Relaxed surfaces of NiPt (R-3m)

Miller indices refer to the conventional cell with roughly a = 2.7 Å, c = 12.7 Å. A slab's termination, or an adsorbate's site, needn't be the most stable one. Unless it was free, the lattice is the bulk crystal's, which may come from another functional.

A (01-12) slab (4 Ni and 4 Pt atoms, net moment 4.5 μB), relaxed in RPBE:
8
Lattice="2.7354 0 0 0 4.5673 0 0 0 20.8885" pbc="T T F"
Pt 1.368 2.292 7.108
Ni 0 4.532 7.201
Pt 0 1.458 9.339
Ni 1.368 3.735 9.353
Pt 1.368 0.652 11.55
Ni 0 2.943 11.535
Ni 1.368 2.145 13.687
Pt 0 4.385 13.78

A (01-12) slab with O added as an adsorbate (16 Ni, 1 O and 16 Pt atoms, net moment 17.6 μB), relaxed in RPBE with the first 16 atoms held:
33
Lattice="5.4709 4.5673 0 -5.4709 4.5673 0 0 0 20.8885" pbc="T T F"
Pt -1.368 2.292 5.858
Pt 1.368 2.292 5.858
Pt -1.368 6.859 5.858
Pt 1.368 6.859 5.858
Ni -2.735 4.532 5.951
Ni 0 4.532 5.951
Ni 2.735 4.532 5.951
Ni 0 9.1 5.951
Pt 0 1.458 8.089
Ni -4.103 3.735 8.103
Ni -1.368 3.735 8.103
Ni 1.368 3.735 8.103
Ni 4.103 3.735 8.103
Pt -2.735 6.025 8.089
Pt 0 6.025 8.089
Pt 2.735 6.025 8.089
Ni -2.74 2.948 10.272
Ni -0.004 2.938 10.281
Ni 2.739 2.938 10.281
Pt -4.103 5.246 10.311
Pt -1.35 5.21 10.324
Pt 1.368 5.212 10.298
Pt 4.085 5.21 10.324
Ni 0.004 7.515 10.272
Ni -1.449 2.124 12.431
Ni -1.286 6.691 12.431
Ni 1.368 6.742 12.411
Ni 1.368 2.085 12.541
Pt -2.75 4.389 12.525
Pt 0.014 8.956 12.525
Pt -0.06 4.387 12.582
Pt 2.795 4.387 12.582
O 1.368 3.487 13.766

A (01-12) slab with O added as an adsorbate (16 Ni, 1 O and 16 Pt atoms, net moment 17.6 μB), relaxed in RPBE with the first 16 atoms held:
33
Lattice="5.4709 4.5673 0 -5.4709 4.5673 0 0 0 20.8885" pbc="T T F"
Pt -1.368 2.292 5.858
Pt 1.368 2.292 5.858
Pt -1.368 6.859 5.858
Pt 1.368 6.859 5.858
Ni -2.735 4.532 5.951
Ni 0 4.532 5.951
Ni 2.735 4.532 5.951
Ni 0 9.1 5.951
Pt 0 1.458 8.089
Ni -4.103 3.735 8.103
Ni -1.368 3.735 8.103
Ni 1.368 3.735 8.103
Ni 4.103 3.735 8.103
Pt -2.735 6.025 8.089
Pt 0 6.025 8.089
Pt 2.735 6.025 8.089
Ni -2.714 2.918 10.305
Ni 0 2.928 10.296
Ni 2.714 2.917 10.305
Pt -4.11 5.2 10.307
Pt -1.374 5.207 10.281
Pt 1.374 5.207 10.281
Pt 4.111 5.199 10.307
Ni 0 7.491 10.331
Ni -1.384 6.698 12.419
Ni 1.384 6.698 12.419
Pt -2.702 4.346 12.513
Pt 2.703 4.346 12.513
Pt 0 4.459 12.52
Ni -1.367 2.14 12.569
Ni 1.368 2.14 12.569
Pt 0 8.843 12.606
O 0.001 1.483 13.651

A (01-12) slab with O added as an adsorbate (16 Ni, 1 O and 16 Pt atoms, net moment 17.7 μB), relaxed in RPBE with the first 16 atoms held:
33
Lattice="5.4709 4.5673 0 -5.4709 4.5673 0 0 0 20.8885" pbc="T T F"
Pt -1.368 2.292 5.858
Pt 1.368 2.292 5.858
Pt -1.368 6.859 5.858
Pt 1.368 6.859 5.858
Ni -2.735 4.532 5.951
Ni 0 4.532 5.951
Ni 2.735 4.532 5.951
Ni 0 9.1 5.951
Pt 0 1.458 8.089
Ni -4.103 3.735 8.103
Ni -1.368 3.735 8.103
Ni 1.368 3.735 8.103
Ni 4.103 3.735 8.103
Pt -2.735 6.025 8.089
Pt 0 6.025 8.089
Pt 2.735 6.025 8.089
Ni -2.735 2.942 10.256
Ni -0.004 2.924 10.299
Ni 2.735 2.931 10.268
Pt -4.1 5.206 10.304
Pt -1.37 5.206 10.304
Pt 1.374 5.223 10.308
Pt 4.096 5.223 10.308
Ni 0.004 7.491 10.299
Ni 1.357 2.067 12.455
Pt 2.735 4.243 12.513
Pt 0.026 4.333 12.51
Ni -1.357 6.634 12.455
Pt -0.026 8.9 12.51
Ni -1.357 2.039 12.601
Pt -2.735 4.38 12.568
Ni 1.357 6.606 12.601
O -2.735 2.67 13.695
